Relaxed structures from a DFT study of CH3C(CH3)N adsorbed on Cu(111)

They can include metastable forms and reference structures, such as a clean host or a free molecule. Learned potentials proposed many of the starting structures, and made any amorphous part.

A slab (C3Cu64H6N), relaxed in rev-vdW-DF2 with the first 32 atoms held:
74
Lattice="10.2041 0 0 -5.102 8.837 0 0 0 22.5" pbc="T T F"
Cu 1.276 0.736 6
Cu 3.826 0.736 6
Cu 6.378 0.736 6
Cu 8.929 0.736 6
Cu 0 2.946 6
Cu 2.551 2.946 6
Cu 5.102 2.946 6
Cu 7.653 2.946 6
Cu -1.276 5.155 6
Cu 1.275 5.155 6
Cu 3.826 5.155 6
Cu 6.378 5.155 6
Cu -2.551 7.364 6
Cu 0 7.364 6
Cu 2.551 7.364 6
Cu 5.102 7.364 6
Cu 0 0 8.083
Cu 2.551 0 8.083
Cu 5.102 0 8.083
Cu 7.653 0 8.083
Cu -1.276 2.209 8.083
Cu 1.275 2.209 8.083
Cu 3.826 2.209 8.083
Cu 6.378 2.209 8.083
Cu -2.551 4.418 8.083
Cu 0 4.418 8.083
Cu 2.551 4.418 8.083
Cu 5.102 4.418 8.083
Cu -3.827 6.628 8.083
Cu -1.276 6.628 8.083
Cu 1.276 6.628 8.083
Cu 3.826 6.628 8.083
Cu 2.525 1.49 10.143
Cu 5.075 1.491 10.143
Cu 3.795 3.701 10.139
Cu -2.583 5.902 10.14
Cu -0.024 5.91 10.146
Cu 2.523 5.903 10.137
Cu 5.064 5.903 10.135
Cu -3.86 8.111 10.139
Cu 1.251 8.117 10.148
Cu -0.036 1.491 10.155
Cu 7.633 1.495 10.171
Cu -1.304 3.692 10.154
Cu 1.228 3.69 10.171
Cu 6.368 3.685 10.178
Cu -1.306 8.117 10.153
Cu 3.792 8.139 10.178
Cu 1.275 0.734 12.174
Cu 6.303 0.734 12.183
Cu 3.788 0.757 12.221
Cu -0.005 2.993 12.246
Cu 2.521 2.963 12.207
Cu 5.046 2.967 12.207
Cu -1.311 5.219 12.178
Cu 1.242 5.181 12.208
Cu 3.784 5.171 12.213
Cu 6.322 5.196 12.205
Cu -2.589 7.383 12.219
Cu -0.041 7.384 12.22
Cu 2.5 7.359 12.203
Cu 5.073 7.361 12.202
Cu 8.902 0.675 12.284
Cu 7.571 3.03 12.288
N 8.782 2.151 13.544
C -1.155 2.289 14.802
H -0.016 0.464 14.919
H -2.05 4.248 14.916
C -0.491 1.194 15.589
C -1.524 3.533 15.562
H -0.617 4.009 15.971
H 8.954 0.666 16.192
H 0.253 1.602 16.29
H 8.04 3.276 16.422

A slab (C3Cu64H6N), relaxed in rev-vdW-DF2 with the first 32 atoms held:
74
Lattice="10.2041 0 0 -5.102 8.837 0 0 0 22.5" pbc="T T F"
Cu 1.276 0.736 6
Cu 3.826 0.736 6
Cu 6.378 0.736 6
Cu 8.929 0.736 6
Cu 0 2.946 6
Cu 2.551 2.946 6
Cu 5.102 2.946 6
Cu 7.653 2.946 6
Cu -1.276 5.155 6
Cu 1.275 5.155 6
Cu 3.826 5.155 6
Cu 6.378 5.155 6
Cu -2.551 7.364 6
Cu 0 7.364 6
Cu 2.551 7.364 6
Cu 5.102 7.364 6
Cu 0 0 8.083
Cu 2.551 0 8.083
Cu 5.102 0 8.083
Cu 7.653 0 8.083
Cu -1.276 2.209 8.083
Cu 1.275 2.209 8.083
Cu 3.826 2.209 8.083
Cu 6.378 2.209 8.083
Cu -2.551 4.418 8.083
Cu 0 4.418 8.083
Cu 2.551 4.418 8.083
Cu 5.102 4.418 8.083
Cu -3.827 6.628 8.083
Cu -1.276 6.628 8.083
Cu 1.276 6.628 8.083
Cu 3.826 6.628 8.083
Cu -0.029 1.488 10.137
Cu 2.519 1.49 10.142
Cu 7.627 1.488 10.139
Cu 5.071 5.91 10.142
Cu -3.854 8.116 10.141
Cu 3.798 8.118 10.137
Cu 5.072 1.491 10.151
Cu -1.31 3.709 10.163
Cu 1.242 3.712 10.16
Cu 3.799 3.698 10.151
Cu 6.347 3.699 10.151
Cu -2.562 5.9 10.171
Cu -0.032 5.91 10.153
Cu 2.508 5.905 10.161
Cu -1.289 8.107 10.17
Cu 1.235 8.117 10.163
Cu 1.242 0.757 12.21
Cu 3.786 0.773 12.207
Cu 6.349 0.782 12.203
Cu 8.896 0.755 12.211
Cu -0.035 2.919 12.183
Cu 7.6 2.948 12.203
Cu 2.521 2.962 12.212
Cu 5.061 2.97 12.223
Cu 1.265 5.16 12.247
Cu 3.797 5.173 12.212
Cu 6.326 5.172 12.207
Cu -2.623 7.405 12.191
Cu 2.556 7.407 12.184
Cu 5.067 7.383 12.21
Cu -1.343 5.106 12.285
Cu 0.008 7.448 12.284
N -0.195 6.006 13.571
C 0.108 5.833 14.815
H -0.787 3.873 14.905
H 1.077 7.752 14.991
C -0.348 4.621 15.579
C 0.93 6.836 15.577
H 1.917 6.402 15.812
H 0.492 4.173 16.135
H -1.106 4.916 16.325
H 0.452 7.08 16.539

A slab (C3Cu64H6N), relaxed in rev-vdW-DF2 with the first 32 atoms held:
74
Lattice="10.2041 0 0 -5.102 8.837 0 0 0 22.5" pbc="T T F"
Cu 1.276 0.736 6
Cu 3.826 0.736 6
Cu 6.378 0.736 6
Cu 8.929 0.736 6
Cu 0 2.946 6
Cu 2.551 2.946 6
Cu 5.102 2.946 6
Cu 7.653 2.946 6
Cu -1.276 5.155 6
Cu 1.275 5.155 6
Cu 3.826 5.155 6
Cu 6.378 5.155 6
Cu -2.551 7.364 6
Cu 0 7.364 6
Cu 2.551 7.364 6
Cu 5.102 7.364 6
Cu 0 0 8.083
Cu 2.551 0 8.083
Cu 5.102 0 8.083
Cu 7.653 0 8.083
Cu -1.276 2.209 8.083
Cu 1.275 2.209 8.083
Cu 3.826 2.209 8.083
Cu 6.378 2.209 8.083
Cu -2.551 4.418 8.083
Cu 0 4.418 8.083
Cu 2.551 4.418 8.083
Cu 5.102 4.418 8.083
Cu -3.827 6.628 8.083
Cu -1.276 6.628 8.083
Cu 1.276 6.628 8.083
Cu 3.826 6.628 8.083
Cu 2.52 1.494 10.144
Cu 5.071 1.492 10.142
Cu 3.798 3.703 10.14
Cu -2.584 5.909 10.142
Cu -0.025 5.907 10.146
Cu 2.529 5.904 10.134
Cu 5.07 5.905 10.14
Cu -3.86 8.117 10.144
Cu 1.25 8.114 10.146
Cu -0.036 1.494 10.165
Cu 7.631 1.492 10.157
Cu -1.303 3.691 10.157
Cu 1.227 3.693 10.176
Cu 6.365 3.689 10.172
Cu -1.306 8.118 10.153
Cu 3.792 8.137 10.176
Cu 1.278 0.735 12.183
Cu 6.304 0.734 12.179
Cu 3.791 0.759 12.219
Cu 2.537 2.967 12.205
Cu 5.058 2.968 12.212
Cu -1.31 5.22 12.179
Cu 1.256 5.199 12.203
Cu 3.794 5.173 12.214
Cu 6.336 5.181 12.212
Cu -2.589 7.383 12.219
Cu -0.04 7.387 12.22
Cu 2.504 7.359 12.203
Cu 5.076 7.366 12.205
Cu 8.861 0.677 12.276
Cu 0.018 3.034 12.277
Cu 7.585 2.985 12.256
N -1.163 2.144 13.539
C 8.776 2.301 14.795
H 7.723 0.425 14.941
H -0.57 4.277 14.882
C 7.977 1.29 15.568
C -0.919 3.488 15.564
H 7.047 1.752 15.942
H -0.071 3.178 16.199
H -1.695 3.889 16.235
H 8.541 0.951 16.453
